Relaxed structures from a DFT study of these cases:
- Ge2H6 adsorbed on amorphous Si2N2O with 1.7 NH2, 3.4 OH and 3.4 NH per nm²
- the reaction Ge2H6 → Ge2H5* + H* (with the H going to the surface's N or O, opening one of the surface's Si-N bonds) on amorphous Si2N2O with 1.7 NH2, 3.4 OH and 3.4 NH per nm²
- the reaction O-H* + Ge2H6 → O-GeH2(GeH3)* + H2 on amorphous Si2N2O with 1.7 NH2, 3.4 OH and 3.4 NH per nm²
- the reaction N-H* + Ge2H6 → N-GeH3* + GeH4 on amorphous Si2N2O with 1.7 NH2, 3.4 OH and 3.4 NH per nm²
- the reaction O-H* + Ge2H6 → O-GeH3* + GeH4 on amorphous Si2N2O with 1.7 NH2, 3.4 OH and 3.4 NH per nm²
- the reaction N-H* + Ge2H6 → N-GeH2(GeH3)* + H2 on amorphous Si2N2O with 1.7 NH2, 3.4 OH and 3.4 NH per nm²

They can include metastable forms and reference structures, such as a clean host or a free molecule. Learned potentials proposed many of the starting structures, and made any amorphous part.

A slab (H24N38O18Si35), relaxed in r2SCAN+rVV10 with the first 43 atoms held:
115
Lattice="10.922 0 0 0.0679 10.7905 0 0 0 30" pbc="T T F"
H 0.708 9.594 6
H 10.115 7.177 6.79
N 0.896 10.101 6.853
H 7.608 5.787 6.981
H 4.85 7.588 7.139
H 3.106 3.447 7.18
H 0.412 4.178 7.15
H 6.426 8.573 7.28
H 3.903 5.499 7.486
H 7.761 3.693 7.649
O 9.733 1.228 7.785
H 4.053 0.94 7.923
N 7.094 8.241 7.956
Si 10.594 10.637 7.956
N 2.712 3.195 8.079
Si 4.576 6.609 8.206
Si 7.427 6.565 8.23
Si 10.137 7.73 8.165
N 9.49 9.339 8.226
N 7.232 0.273 8.261
Si 1.631 9.395 8.302
H 3.095 9.39 8.338
N 7.762 3.068 8.436
Si 1.142 3.917 8.402
H 6.286 0.528 8.525
Si 8.35 1.5 8.583
N 0.922 7.84 8.628
Si 3.59 1.934 8.909
Si 7.85 9.495 8.861
N 6.018 6.035 9.082
N 8.939 6.819 9.06
N 0.775 10.541 9.269
N 3.588 7.161 9.469
O 0.424 2.97 9.571
N 1.164 5.246 9.554
Si 1.85 6.815 9.665
O 4.874 2.335 9.835
O 2.588 1.441 10.069
Si 8.107 3.356 10.133
N 8.503 1.684 10.304
N 9.365 4.446 10.44
Si 9.002 6.091 10.548
Si 0.161 4.258 10.594
Si 1.458 0.439 10.61
N 7.651 9.661 10.608
Si 6.164 5.467 10.729
N 6.688 3.83 10.952
Si 3.832 7.169 11.187
Si 7.767 0.539 11.255
Si 5.569 2.57 11.286
O 10.337 6.606 11.293
N 2.102 7.252 11.348
O 2.45 10.032 11.27
N 7.523 6.311 11.392
O 4.795 5.885 11.496
N 0.432 1.037 11.892
N 6.27 1.116 11.971
O 4.391 8.363 12.141
Si 1.808 8.777 12.068
N 0.137 9.106 12.075
O 4.59 3.368 12.283
N 0.41 4.017 12.326
Si 7.958 9.208 12.311
N 8.797 10.726 12.533
Si 10.424 7.64 12.554
Si 10.463 10.609 12.683
Si 0.83 2.417 12.871
Si 8.003 6.417 13.038
N 8.825 7.918 12.971
N 2.452 2.234 13.32
Si 5.919 0.177 13.44
N 6.626 9.335 13.397
Si 3.682 3.375 13.591
Si 10.73 5.074 13.718
N 0.358 6.743 13.711
N 2.314 8.669 13.719
Si 3.989 8.97 13.655
N 4.307 10.679 13.73
N 8.972 5.157 13.765
O 3.185 4.819 14.102
O 10.921 2.132 14.279
N 6.869 6.467 14.298
O 10.703 10.456 14.315
Si 3.252 1.124 14.389
O 6.589 0.972 14.719
Si 6.453 8.113 14.699
O 6.766 3.704 14.782
Si 1.381 7.663 14.78
N 4.374 2.415 14.86
Si 7.669 5.049 14.98
N 4.782 8.222 14.959
N 0.609 4.563 15.145
Si 0.345 0.849 15.224
Si 6.027 2.368 15.355
H 4.262 7.467 15.403
N 2.036 0.631 15.491
H 0.319 3.683 15.539
Si 2.245 4.997 15.457
H 10.783 9.067 15.556
N 2.358 6.664 15.782
O 0.542 8.486 15.92
O 7.41 8.521 15.965
H 7.592 9.462 16.045
H 2.296 10.597 16.052
H 3.38 3.374 16.404
O 10.461 0.907 16.631
N 8.044 5.179 16.618
O 2.806 4.102 16.695
H 2.202 6.896 16.757
N 6.323 2.305 17.031
H 8.581 5.965 16.95
H 8.19 4.344 17.165
H 0.048 1.115 17.416
H 6.231 1.427 17.518
H 6.027 3.073 17.614

A slab (Ge2H28N38O18Si35), relaxed in r2SCAN+rVV10 with the first 43 atoms held:
121
Lattice="10.922 0 0 0.0679 10.7905 0 0 0 30" pbc="T T F"
H 0.708 9.594 6
H 10.115 7.177 6.79
N 0.896 10.101 6.853
H 7.608 5.787 6.981
H 4.85 7.588 7.139
H 3.106 3.447 7.18
H 0.412 4.178 7.15
H 6.426 8.573 7.28
H 3.903 5.499 7.486
H 7.761 3.693 7.649
O 9.733 1.228 7.785
H 4.053 0.94 7.923
N 7.094 8.241 7.956
Si 10.594 10.637 7.956
N 2.712 3.195 8.079
Si 4.576 6.609 8.206
Si 7.427 6.565 8.23
Si 10.137 7.73 8.165
N 9.49 9.339 8.226
N 7.232 0.273 8.261
Si 1.631 9.395 8.302
H 3.095 9.39 8.338
N 7.762 3.068 8.436
Si 1.142 3.917 8.402
H 6.286 0.528 8.525
Si 8.35 1.5 8.583
N 0.922 7.84 8.628
Si 3.59 1.934 8.909
Si 7.85 9.495 8.861
N 6.018 6.035 9.082
N 8.939 6.819 9.06
N 0.775 10.541 9.269
N 3.588 7.161 9.469
O 0.424 2.97 9.571
N 1.164 5.246 9.554
Si 1.85 6.815 9.665
O 4.874 2.335 9.835
O 2.588 1.441 10.069
Si 8.107 3.356 10.133
N 8.503 1.684 10.304
N 9.365 4.446 10.44
Si 9.002 6.091 10.548
Si 0.161 4.258 10.594
Si 1.454 0.44 10.612
N 7.664 9.66 10.611
Si 6.163 5.467 10.727
N 6.69 3.832 10.952
Si 3.829 7.168 11.189
Si 7.775 0.539 11.261
Si 5.57 2.571 11.286
O 10.329 6.62 11.294
N 2.098 7.255 11.346
O 2.442 10.03 11.274
N 7.524 6.315 11.385
O 4.794 5.884 11.493
N 0.423 1.034 11.895
N 6.275 1.117 11.967
Si 1.803 8.776 12.075
N 0.133 9.108 12.111
O 4.39 8.353 12.151
O 4.595 3.377 12.281
N 0.402 4.016 12.327
Si 7.962 9.206 12.314
N 8.797 10.725 12.548
Si 10.422 7.634 12.568
Si 10.465 10.616 12.713
Si 0.823 2.416 12.869
Si 7.998 6.409 13.028
N 8.821 7.915 12.997
N 2.452 2.23 13.282
Si 5.915 0.173 13.433
N 6.624 9.33 13.39
Si 3.662 3.385 13.573
Si 10.727 5.064 13.726
N 0.363 6.725 13.706
N 2.313 8.66 13.724
Si 3.983 8.972 13.661
N 4.304 10.677 13.699
N 8.964 5.157 13.776
O 3.16 4.826 14.091
O 10.934 2.144 14.285
N 6.833 6.456 14.257
Si 3.254 1.123 14.355
O 10.706 10.495 14.352
O 6.54 0.986 14.716
Si 6.437 8.108 14.682
N 4.35 2.427 14.842
O 6.789 3.692 14.788
Si 1.374 7.656 14.78
Si 7.644 5.069 14.976
N 4.78 8.241 14.979
N 0.603 4.562 15.158
Si 0.383 0.888 15.274
Si 5.987 2.387 15.34
H 4.258 7.487 15.423
H 10.905 9.197 15.434
N 2.069 0.634 15.463
Si 2.24 5.002 15.464
H 0.328 3.683 15.566
H 8.524 1.835 15.665
N 2.346 6.668 15.792
H 8.288 8.619 15.798
O 0.481 8.485 15.869
O 7.349 8.517 15.985
H 2.359 10.717 16.154
H 3.353 3.364 16.418
N 7.949 5.284 16.626
O 10.674 0.99 16.735
O 2.823 4.127 16.701
H 2.2 6.904 16.768
H 8.243 6.201 16.934
N 6.238 2.382 17.044
Ge 8.957 1.522 17.08
H 8.415 4.559 17.153
H 6.179 3.293 17.484
H 5.719 1.709 17.593
H 9.167 2.796 17.906
H 8.928 9.265 18.204
H 6.646 10.291 18.168
Ge 8.123 10.537 18.423
H 8.233 0.188 19.876

A slab (Ge2H28N38O18Si35), relaxed in r2SCAN+rVV10 with the first 43 atoms held:
121
Lattice="10.922 0 0 0.0679 10.7905 0 0 0 30" pbc="T T F"
H 0.708 9.594 6
H 10.115 7.177 6.79
N 0.896 10.101 6.853
H 7.608 5.787 6.981
H 4.85 7.588 7.139
H 3.106 3.447 7.18
H 0.412 4.178 7.15
H 6.426 8.573 7.28
H 3.903 5.499 7.486
H 7.761 3.693 7.649
O 9.733 1.228 7.785
H 4.053 0.94 7.923
N 7.094 8.241 7.956
Si 10.594 10.637 7.956
N 2.712 3.195 8.079
Si 4.576 6.609 8.206
Si 7.427 6.565 8.23
Si 10.137 7.73 8.165
N 9.49 9.339 8.226
N 7.232 0.273 8.261
Si 1.631 9.395 8.302
H 3.095 9.39 8.338
N 7.762 3.068 8.436
Si 1.142 3.917 8.402
H 6.286 0.528 8.525
Si 8.35 1.5 8.583
N 0.922 7.84 8.628
Si 3.59 1.934 8.909
Si 7.85 9.495 8.861
N 6.018 6.035 9.082
N 8.939 6.819 9.06
N 0.775 10.541 9.269
N 3.588 7.161 9.469
O 0.424 2.97 9.571
N 1.164 5.246 9.554
Si 1.85 6.815 9.665
O 4.874 2.335 9.835
O 2.588 1.441 10.069
Si 8.107 3.356 10.133
N 8.503 1.684 10.304
N 9.365 4.446 10.44
Si 9.002 6.091 10.548
Si 0.161 4.258 10.594
Si 1.455 0.441 10.61
N 7.656 9.662 10.613
Si 6.163 5.467 10.728
N 6.689 3.831 10.952
Si 3.832 7.171 11.187
Si 7.773 0.54 11.26
Si 5.569 2.571 11.285
O 10.334 6.606 11.295
N 2.101 7.253 11.347
O 2.446 10.032 11.27
N 7.522 6.31 11.388
O 4.795 5.886 11.495
N 0.425 1.037 11.889
N 6.276 1.121 11.972
O 4.394 8.362 12.142
Si 1.8 8.777 12.065
N 0.13 9.105 12.073
O 4.593 3.373 12.283
N 0.402 4.015 12.33
Si 7.962 9.212 12.319
N 8.799 10.73 12.544
Si 10.42 7.638 12.557
Si 10.468 10.609 12.693
Si 0.82 2.413 12.873
Si 7.998 6.416 13.031
N 8.821 7.916 12.974
N 2.448 2.231 13.297
Si 5.92 0.184 13.439
N 6.633 9.344 13.411
Si 3.664 3.383 13.576
Si 3.98 8.978 13.65
Si 10.727 5.075 13.723
N 0.355 6.742 13.712
N 2.308 8.671 13.715
N 4.31 10.685 13.708
N 8.964 5.159 13.773
O 3.167 4.826 14.09
O 10.934 2.124 14.291
N 6.843 6.466 14.273
O 10.728 10.458 14.317
Si 3.251 1.124 14.367
O 6.563 0.997 14.723
Si 6.438 8.11 14.692
N 4.356 2.427 14.848
O 6.783 3.715 14.81
Si 1.374 7.67 14.78
Si 7.66 5.083 14.986
N 4.771 8.24 14.96
N 0.604 4.564 15.153
Si 0.374 0.843 15.254
Si 5.992 2.397 15.343
H 4.247 7.493 15.412
N 2.065 0.626 15.475
H 0.353 3.657 15.514
Si 2.242 5.008 15.457
H 10.785 9.081 15.555
N 2.355 6.673 15.781
H 8.712 2.436 15.887
O 0.526 8.48 15.918
O 7.393 8.439 15.983
H 2.348 10.676 16.132
H 7.502 9.369 16.204
H 3.356 3.373 16.414
N 7.994 5.328 16.63
O 10.614 0.913 16.697
O 2.818 4.13 16.696
H 2.196 6.904 16.756
H 8.25 6.277 16.874
H 8.098 0.209 17.017
N 6.256 2.365 17.047
Ge 8.924 1.488 17.056
H 8.581 4.672 17.124
H 6.22 3.273 17.497
H 5.731 1.699 17.599
H 9.676 3.902 19.094
Ge 9.14 2.479 19.23
H 7.797 2.538 19.947
H 10.123 1.666 20.059

A slab (H24N38O18Si35), relaxed in r2SCAN+rVV10 with the first 43 atoms held:
115
Lattice="10.922 0 0 0.0679 10.7905 0 0 0 30" pbc="T T F"
H 0.708 9.594 6
H 10.115 7.177 6.79
N 0.896 10.101 6.853
H 7.608 5.787 6.981
H 4.85 7.588 7.139
H 3.106 3.447 7.18
H 0.412 4.178 7.15
H 6.426 8.573 7.28
H 3.903 5.499 7.486
H 7.761 3.693 7.649
O 9.733 1.228 7.785
H 4.053 0.94 7.923
N 7.094 8.241 7.956
Si 10.594 10.637 7.956
N 2.712 3.195 8.079
Si 4.576 6.609 8.206
Si 7.427 6.565 8.23
Si 10.137 7.73 8.165
N 9.49 9.339 8.226
N 7.232 0.273 8.261
Si 1.631 9.395 8.302
H 3.095 9.39 8.338
N 7.762 3.068 8.436
Si 1.142 3.917 8.402
H 6.286 0.528 8.525
Si 8.35 1.5 8.583
N 0.922 7.84 8.628
Si 3.59 1.934 8.909
Si 7.85 9.495 8.861
N 6.018 6.035 9.082
N 8.939 6.819 9.06
N 0.775 10.541 9.269
N 3.588 7.161 9.469
O 0.424 2.97 9.571
N 1.164 5.246 9.554
Si 1.85 6.815 9.665
O 4.874 2.335 9.835
O 2.588 1.441 10.069
Si 8.107 3.356 10.133
N 8.503 1.684 10.304
N 9.365 4.446 10.44
Si 9.002 6.091 10.548
Si 0.161 4.258 10.594
Si 1.458 0.439 10.609
N 7.653 9.66 10.61
Si 6.164 5.467 10.729
N 6.687 3.829 10.953
Si 3.831 7.171 11.188
Si 7.767 0.538 11.257
Si 5.567 2.568 11.288
O 10.335 6.609 11.292
N 2.1 7.253 11.347
O 2.449 10.032 11.269
N 7.524 6.309 11.392
O 4.795 5.887 11.497
N 0.434 1.04 11.889
N 6.268 1.113 11.973
O 4.386 8.366 12.143
Si 1.804 8.778 12.067
N 0.134 9.108 12.076
O 4.591 3.363 12.291
N 0.418 4.022 12.322
Si 7.958 9.207 12.315
N 8.797 10.727 12.538
Si 10.424 7.639 12.555
Si 10.465 10.613 12.683
Si 0.832 2.422 12.867
Si 8.008 6.411 13.035
N 8.824 7.916 12.974
N 2.45 2.235 13.332
Si 5.913 0.172 13.442
N 6.623 9.329 13.401
Si 3.686 3.373 13.602
Si 10.742 5.074 13.719
N 0.362 6.742 13.708
N 2.306 8.676 13.719
Si 3.979 8.973 13.657
N 4.3 10.68 13.74
N 8.981 5.155 13.765
O 3.198 4.822 14.111
O 10.9 2.148 14.261
N 6.867 6.455 14.29
O 10.714 10.471 14.314
Si 3.245 1.126 14.408
O 6.589 0.961 14.722
Si 6.441 8.096 14.692
O 6.813 3.683 14.8
Si 1.374 7.67 14.781
N 4.382 2.411 14.871
Si 7.681 5.053 14.983
N 4.774 8.218 14.955
N 0.626 4.563 15.145
Si 0.334 0.88 15.227
Si 6.036 2.363 15.359
H 4.247 7.474 15.409
N 2.018 0.666 15.511
Si 2.258 5.01 15.465
H 10.784 9.085 15.529
H 0.338 3.695 15.564
N 2.358 6.679 15.782
O 0.517 8.485 15.909
O 7.392 8.47 15.976
H 7.416 9.405 16.197
H 2.277 10.706 16.166
H 3.374 3.39 16.454
N 8.039 5.238 16.623
O 10.513 0.996 16.662
H 9.553 1.05 16.651
O 2.826 4.146 16.717
H 2.208 6.912 16.758
H 8.466 6.106 16.915
N 6.369 2.299 17.033
H 8.388 4.457 17.158
H 6.019 1.523 17.576
H 6.27 3.156 17.559

A slab (H24N38O18Si35), relaxed in r2SCAN+rVV10 with the first 43 atoms held:
115
Lattice="10.922 0 0 0.0679 10.7905 0 0 0 30" pbc="T T F"
H 0.708 9.594 6
H 10.115 7.177 6.79
N 0.896 10.101 6.853
H 7.608 5.787 6.981
H 4.85 7.588 7.139
H 3.106 3.447 7.18
H 0.412 4.178 7.15
H 6.426 8.573 7.28
H 3.903 5.499 7.486
H 7.761 3.693 7.649
O 9.733 1.228 7.785
H 4.053 0.94 7.923
N 7.094 8.241 7.956
Si 10.594 10.637 7.956
N 2.712 3.195 8.079
Si 4.576 6.609 8.206
Si 7.427 6.565 8.23
Si 10.137 7.73 8.165
N 9.49 9.339 8.226
N 7.232 0.273 8.261
Si 1.631 9.395 8.302
H 3.095 9.39 8.338
N 7.762 3.068 8.436
Si 1.142 3.917 8.402
H 6.286 0.528 8.525
Si 8.35 1.5 8.583
N 0.922 7.84 8.628
Si 3.59 1.934 8.909
Si 7.85 9.495 8.861
N 6.018 6.035 9.082
N 8.939 6.819 9.06
N 0.775 10.541 9.269
N 3.588 7.161 9.469
O 0.424 2.97 9.571
N 1.164 5.246 9.554
Si 1.85 6.815 9.665
O 4.874 2.335 9.835
O 2.588 1.441 10.069
Si 8.107 3.356 10.133
N 8.503 1.684 10.304
N 9.365 4.446 10.44
Si 9.002 6.091 10.548
Si 0.161 4.258 10.594
Si 1.458 0.439 10.609
N 7.653 9.66 10.61
Si 6.164 5.467 10.73
N 6.687 3.829 10.953
Si 3.831 7.171 11.188
Si 7.767 0.538 11.257
Si 5.567 2.568 11.288
O 10.336 6.609 11.291
N 2.101 7.254 11.347
O 2.449 10.032 11.269
N 7.524 6.309 11.392
O 4.795 5.887 11.497
N 0.434 1.039 11.889
N 6.268 1.113 11.972
O 4.387 8.366 12.143
Si 1.805 8.778 12.068
N 0.135 9.108 12.078
O 4.592 3.363 12.292
N 0.419 4.021 12.322
Si 7.959 9.207 12.315
N 8.797 10.726 12.537
Si 10.424 7.639 12.555
Si 10.465 10.613 12.684
Si 0.831 2.422 12.866
Si 8.009 6.411 13.036
N 8.825 7.916 12.974
N 2.45 2.235 13.331
Si 5.914 0.172 13.442
N 6.624 9.33 13.4
Si 3.685 3.373 13.601
Si 10.742 5.072 13.719
N 0.363 6.741 13.707
N 2.307 8.674 13.719
Si 3.981 8.972 13.658
N 4.302 10.68 13.741
N 8.981 5.155 13.766
O 3.197 4.822 14.11
O 10.899 2.148 14.26
N 6.87 6.456 14.294
O 10.712 10.472 14.316
Si 3.244 1.126 14.407
O 6.591 0.964 14.721
Si 6.443 8.098 14.693
O 6.805 3.688 14.802
Si 1.375 7.669 14.781
N 4.381 2.411 14.87
Si 7.683 5.053 14.984
N 4.775 8.217 14.955
N 0.626 4.562 15.145
Si 0.334 0.881 15.227
Si 6.035 2.363 15.358
H 4.249 7.472 15.408
N 2.017 0.665 15.51
Si 2.258 5.009 15.466
H 10.789 9.088 15.523
H 0.335 3.697 15.569
N 2.358 6.678 15.783
O 0.517 8.485 15.906
O 7.394 8.476 15.975
H 7.437 9.414 16.179
H 2.277 10.705 16.166
H 3.372 3.387 16.453
N 8.05 5.224 16.624
O 10.515 0.998 16.663
H 9.555 1.054 16.655
O 2.827 4.145 16.717
H 2.206 6.91 16.759
H 8.499 6.077 16.927
N 6.367 2.296 17.032
H 8.373 4.428 17.151
H 6.028 1.511 17.569
H 6.248 3.148 17.563

A slab (Ge2H28N38O18Si35), relaxed in r2SCAN+rVV10 with the first 43 atoms held:
121
Lattice="10.922 0 0 0.0679 10.7905 0 0 0 30" pbc="T T F"
H 0.708 9.594 6
H 10.115 7.177 6.79
N 0.896 10.101 6.853
H 7.608 5.787 6.981
H 4.85 7.588 7.139
H 3.106 3.447 7.18
H 0.412 4.178 7.15
H 6.426 8.573 7.28
H 3.903 5.499 7.486
H 7.761 3.693 7.649
O 9.733 1.228 7.785
H 4.053 0.94 7.923
N 7.094 8.241 7.956
Si 10.594 10.637 7.956
N 2.712 3.195 8.079
Si 4.576 6.609 8.206
Si 7.427 6.565 8.23
Si 10.137 7.73 8.165
N 9.49 9.339 8.226
N 7.232 0.273 8.261
Si 1.631 9.395 8.302
H 3.095 9.39 8.338
N 7.762 3.068 8.436
Si 1.142 3.917 8.402
H 6.286 0.528 8.525
Si 8.35 1.5 8.583
N 0.922 7.84 8.628
Si 3.59 1.934 8.909
Si 7.85 9.495 8.861
N 6.018 6.035 9.082
N 8.939 6.819 9.06
N 0.775 10.541 9.269
N 3.588 7.161 9.469
O 0.424 2.97 9.571
N 1.164 5.246 9.554
Si 1.85 6.815 9.665
O 4.874 2.335 9.835
O 2.588 1.441 10.069
Si 8.107 3.356 10.133
N 8.503 1.684 10.304
N 9.365 4.446 10.44
Si 9.002 6.091 10.548
Si 0.161 4.258 10.594
Si 1.457 0.44 10.609
N 7.653 9.661 10.611
Si 6.163 5.467 10.73
N 6.688 3.829 10.953
Si 3.831 7.174 11.188
Si 7.768 0.539 11.258
Si 5.567 2.569 11.287
O 10.335 6.61 11.292
N 2.1 7.255 11.347
O 2.447 10.033 11.269
N 7.524 6.309 11.392
O 4.797 5.891 11.498
N 0.432 1.039 11.889
N 6.269 1.115 11.974
O 4.386 8.37 12.142
Si 1.803 8.779 12.068
N 0.133 9.108 12.08
O 4.588 3.37 12.282
N 0.418 4.021 12.322
Si 7.959 9.207 12.317
N 8.796 10.726 12.54
Si 10.423 7.639 12.557
Si 10.465 10.614 12.686
Si 0.831 2.421 12.865
Si 8.007 6.409 13.036
N 8.823 7.914 12.976
N 2.45 2.235 13.324
Si 5.916 0.176 13.445
N 6.625 9.331 13.404
Si 3.682 3.377 13.592
Si 10.743 5.073 13.72
N 0.364 6.741 13.707
N 2.306 8.677 13.719
Si 3.979 8.975 13.657
N 4.304 10.682 13.74
N 8.982 5.155 13.768
O 3.192 4.824 14.104
O 10.903 2.148 14.261
N 6.864 6.451 14.291
O 10.716 10.474 14.318
Si 3.25 1.131 14.404
O 6.593 0.97 14.722
Si 6.438 8.094 14.69
O 6.831 3.682 14.828
Si 1.375 7.67 14.781
N 4.385 2.418 14.855
Si 7.689 5.06 14.992
N 4.772 8.214 14.952
N 0.625 4.563 15.146
Si 0.342 0.883 15.228
Si 6.03 2.367 15.367
H 4.243 7.472 15.406
N 2.026 0.677 15.511
Si 2.258 5.01 15.463
H 10.792 9.094 15.521
H 0.341 3.689 15.558
N 2.356 6.678 15.783
O 0.513 8.483 15.907
O 7.39 8.459 15.977
H 7.47 9.397 16.171
H 2.295 10.742 16.191
H 3.384 3.394 16.45
N 8.054 5.267 16.631
H 9.577 0.923 16.684
O 10.535 0.995 16.67
O 2.83 4.145 16.713
H 2.204 6.909 16.759
H 8.459 6.153 16.904
H 4.974 10.699 17.025
N 6.257 2.257 17.051
H 8.471 4.506 17.149
H 6.296 3.128 17.564
H 8.598 10.159 17.921
Ge 5.631 0.813 18.027
Ge 7.592 10.498 19.021
H 4.646 1.317 19.082
H 7.226 9.205 19.737
H 8.21 0.659 19.996

A slab (Ge2H28N38O18Si35), relaxed in r2SCAN+rVV10 with the first 43 atoms held:
121
Lattice="10.922 0 0 0.0679 10.7905 0 0 0 30" pbc="T T F"
H 0.708 9.594 6
H 10.115 7.177 6.79
N 0.896 10.101 6.853
H 7.608 5.787 6.981
H 4.85 7.588 7.139
H 3.106 3.447 7.18
H 0.412 4.178 7.15
H 6.426 8.573 7.28
H 3.903 5.499 7.486
H 7.761 3.693 7.649
O 9.733 1.228 7.785
H 4.053 0.94 7.923
N 7.094 8.241 7.956
Si 10.594 10.637 7.956
N 2.712 3.195 8.079
Si 4.576 6.609 8.206
Si 7.427 6.565 8.23
Si 10.137 7.73 8.165
N 9.49 9.339 8.226
N 7.232 0.273 8.261
Si 1.631 9.395 8.302
H 3.095 9.39 8.338
N 7.762 3.068 8.436
Si 1.142 3.917 8.402
H 6.286 0.528 8.525
Si 8.35 1.5 8.583
N 0.922 7.84 8.628
Si 3.59 1.934 8.909
Si 7.85 9.495 8.861
N 6.018 6.035 9.082
N 8.939 6.819 9.06
N 0.775 10.541 9.269
N 3.588 7.161 9.469
O 0.424 2.97 9.571
N 1.164 5.246 9.554
Si 1.85 6.815 9.665
O 4.874 2.335 9.835
O 2.588 1.441 10.069
Si 8.107 3.356 10.133
N 8.503 1.684 10.304
N 9.365 4.446 10.44
Si 9.002 6.091 10.548
Si 0.161 4.258 10.594
Si 1.457 0.44 10.609
N 7.654 9.66 10.611
Si 6.163 5.467 10.73
N 6.688 3.829 10.953
Si 3.831 7.174 11.188
Si 7.768 0.539 11.258
Si 5.567 2.569 11.287
O 10.335 6.61 11.292
N 2.1 7.255 11.347
O 2.447 10.033 11.269
N 7.524 6.309 11.392
O 4.797 5.891 11.498
N 0.432 1.039 11.889
N 6.268 1.115 11.973
O 4.386 8.37 12.142
Si 1.803 8.779 12.068
N 0.133 9.108 12.08
O 4.588 3.37 12.281
N 0.418 4.021 12.322
Si 7.959 9.207 12.316
N 8.796 10.726 12.539
Si 10.423 7.638 12.557
Si 10.465 10.613 12.686
Si 0.831 2.421 12.866
Si 8.007 6.409 13.037
N 8.823 7.914 12.976
N 2.45 2.234 13.325
Si 5.916 0.176 13.444
N 6.625 9.331 13.404
Si 3.682 3.376 13.591
Si 10.743 5.073 13.72
N 0.363 6.741 13.708
N 2.306 8.677 13.719
Si 3.979 8.975 13.657
N 4.304 10.682 13.74
N 8.982 5.154 13.768
O 3.193 4.824 14.104
O 10.903 2.148 14.262
N 6.865 6.452 14.292
O 10.713 10.474 14.319
Si 3.25 1.131 14.403
O 6.594 0.971 14.719
Si 6.438 8.095 14.69
O 6.83 3.682 14.829
Si 1.376 7.67 14.781
N 4.385 2.418 14.855
Si 7.688 5.06 14.992
N 4.772 8.213 14.951
N 0.626 4.563 15.146
Si 0.342 0.882 15.228
Si 6.031 2.367 15.367
H 4.243 7.47 15.405
N 2.025 0.675 15.51
Si 2.259 5.009 15.463
H 10.793 9.093 15.523
H 0.342 3.689 15.559
N 2.358 6.678 15.782
O 0.515 8.483 15.908
O 7.388 8.467 15.976
H 7.494 9.409 16.14
H 2.295 10.739 16.188
H 3.388 3.395 16.449
N 8.054 5.267 16.631
H 9.576 0.932 16.685
O 10.535 0.996 16.67
O 2.831 4.144 16.712
H 2.208 6.909 16.759
H 8.444 6.159 16.906
N 6.257 2.251 17.049
H 4.974 10.694 17.015
H 8.482 4.512 17.146
H 6.307 3.12 17.566
H 8.608 10.168 17.94
Ge 5.626 0.807 18.021
Ge 7.573 10.476 19.023
H 4.634 1.311 19.071
H 7.184 9.17 19.701
H 8.165 0.61 20.042

A slab (H24N38O18Si35), relaxed in r2SCAN+rVV10 with the first 43 atoms held:
115
Lattice="10.922 0 0 0.0679 10.7905 0 0 0 30" pbc="T T F"
H 0.708 9.594 6
H 10.115 7.177 6.79
N 0.896 10.101 6.853
H 7.608 5.787 6.981
H 4.85 7.588 7.139
H 3.106 3.447 7.18
H 0.412 4.178 7.15
H 6.426 8.573 7.28
H 3.903 5.499 7.486
H 7.761 3.693 7.649
O 9.733 1.228 7.785
H 4.053 0.94 7.923
N 7.094 8.241 7.956
Si 10.594 10.637 7.956
N 2.712 3.195 8.079
Si 4.576 6.609 8.206
Si 7.427 6.565 8.23
Si 10.137 7.73 8.165
N 9.49 9.339 8.226
N 7.232 0.273 8.261
Si 1.631 9.395 8.302
H 3.095 9.39 8.338
N 7.762 3.068 8.436
Si 1.142 3.917 8.402
H 6.286 0.528 8.525
Si 8.35 1.5 8.583
N 0.922 7.84 8.628
Si 3.59 1.934 8.909
Si 7.85 9.495 8.861
N 6.018 6.035 9.082
N 8.939 6.819 9.06
N 0.775 10.541 9.269
N 3.588 7.161 9.469
O 0.424 2.97 9.571
N 1.164 5.246 9.554
Si 1.85 6.815 9.665
O 4.874 2.335 9.835
O 2.588 1.441 10.069
Si 8.107 3.356 10.133
N 8.503 1.684 10.304
N 9.365 4.446 10.44
Si 9.002 6.091 10.548
Si 0.161 4.258 10.594
Si 1.457 0.44 10.609
N 7.652 9.652 10.611
Si 6.16 5.463 10.727
N 6.686 3.826 10.953
Si 7.764 0.532 11.247
Si 3.833 7.173 11.187
Si 5.569 2.561 11.291
O 10.335 6.606 11.295
N 2.102 7.255 11.348
O 2.449 10.034 11.27
N 7.521 6.308 11.381
O 4.791 5.883 11.494
N 0.434 1.04 11.893
N 6.262 1.097 11.95
O 4.394 8.37 12.137
Si 1.805 8.78 12.068
N 0.134 9.11 12.08
O 4.616 3.353 12.324
N 0.422 4.019 12.326
Si 7.954 9.211 12.327
N 8.795 10.728 12.529
Si 10.418 7.644 12.554
Si 10.459 10.615 12.685
Si 0.839 2.417 12.872
Si 7.991 6.413 13.022
N 8.818 7.912 12.973
N 2.458 2.234 13.332
Si 5.932 0.186 13.449
N 6.634 9.335 13.431
Si 3.686 3.374 13.619
Si 10.745 5.081 13.704
N 0.361 6.75 13.707
N 2.315 8.681 13.718
Si 3.994 8.978 13.653
N 4.317 10.688 13.745
N 8.986 5.164 13.751
O 3.18 4.819 14.123
O 10.925 2.146 14.28
N 6.846 6.432 14.265
O 10.701 10.471 14.316
Si 3.252 1.123 14.408
O 6.607 1.052 14.658
Si 6.444 8.086 14.714
Si 1.377 7.679 14.776
N 4.354 2.424 14.913
O 6.802 3.72 14.901
N 4.772 8.213 14.95
Si 7.717 5.06 14.972
Si 0.34 0.861 15.229
N 0.589 4.582 15.158
Si 6.005 2.379 15.391
H 4.242 7.47 15.4
N 2.028 0.622 15.496
H 0.334 3.667 15.497
Si 2.232 5.011 15.472
H 10.763 9.08 15.541
N 2.343 6.679 15.786
O 0.518 8.495 15.907
O 7.341 8.456 16.025
H 2.279 10.574 16.039
H 7.802 7.701 16.413
H 3.412 3.445 16.469
N 8.303 5.341 16.545
O 10.465 0.965 16.638
O 2.762 4.121 16.722
H 9.299 5.462 16.663
H 2.2 6.918 16.761
N 6.145 2.328 17.093
H 7.887 4.87 17.334
H 0.081 1.08 17.424
H 7.081 2.179 17.45
H 5.522 1.699 17.58
